Relaxed structures: P-31m SrSb2O6(10-12) on Fd-3m Si(100)

1 cell of SrSb2O6(10-12) on 4 of Si(100), with [1-210] along [001]; the film is strained by +2.7% and +2.4% in the plane and −2.3% along its normal. The learned potential PET-MAD placed the film on the substrate, for up to three pairs of terminations. DFT then relaxed up to 6 Å on each side of the interface, with the rest of the substrate held and the rest of the film rigid, and the same atoms of each slab alone.

The strained slab of P-31m SrSb2O6(10-12) alone (48 O, 16 Sb and 8 Sr atoms), relaxed in r2SCAN+rVV10:
72
Lattice="3.8403 3.8403 0 -7.6806 7.6806 0 0 0 32" pbc="T T F"
O -1.455 6.473 7.143
O 1.663 4.839 7.281
Sb -0.043 5.311 7.835
O -5.053 5.41 7.939
Sr 2.908 2.909 8.234
O -0.819 3.72 8.339
O -3.792 8.061 8.488
Sb -1.841 7.579 8.79
O -0.085 6.615 9.305
O -6.528 7.478 9.319
Sb -4.705 6.566 9.497
O -2.787 6.125 9.833
O 1.706 2.434 10.262
Sr -1.899 3.71 10.422
O -1.568 8.742 10.413
O -0.901 1.159 10.775
Sb -6.641 8.398 11.096
O -4.84 7.568 11.242
O 0.229 4.434 11.672
Sb 2.03 3.568 11.872
O -3.717 10.777 12.141
O -3.089 3.333 12.536
Sr -2.772 8.354 12.616
O 1.362 1.853 12.712
O -1.826 5.959 13.079
Sb 0.107 5.467 13.368
O 1.91 4.592 13.572
O -4.559 5.372 13.915
Sb -2.755 4.498 14.117
O -0.822 4.007 14.407
O -4.008 8.112 14.774
Sr 0.125 1.617 14.872
O 0.418 6.637 14.968
O -6.61 6.902 15.335
Sb -4.676 6.411 15.624
O -2.873 5.535 15.828
O 2.178 2.475 16.171
Sb -3.698 9.282 16.373
O -1.765 8.791 16.663
O -1.111 1.375 17.03
Sr -0.818 6.4 17.128
O -4.365 7.58 17.224
O 0.127 4.005 17.591
Sb 2.061 3.514 17.881
O -3.817 10.319 18.084
O -2.606 3.419 18.427
Sb -0.801 2.545 18.629
O 1.131 2.053 18.919
O -2.054 6.159 19.286
Sr -5.602 7.344 19.384
O 2.372 4.683 19.48
O -4.659 4.922 19.863
Sb -2.722 4.443 20.128
O -0.92 3.582 20.332
O -3.541 8.125 20.764
Sb -1.735 7.297 20.906
O 0.209 6.854 21.233
Sr 1.195 4.305 21.596
O -6.803 6.956 21.596
O -2.402 5.58 21.74
O -5.595 9.575 22.173
Sb -3.671 9.133 22.514
O -0.625 1.394 22.717
O -1.847 8.217 22.687
Sb -6.537 8.123 23.227
O -4.583 7.63 23.516
O 0.094 4.311 23.671
Sr -3.608 5.106 23.751
O -3.326 10.288 24.077
Sb -0.669 2.708 24.179
O -2.383 3.185 24.728
O 0.757 1.559 24.871
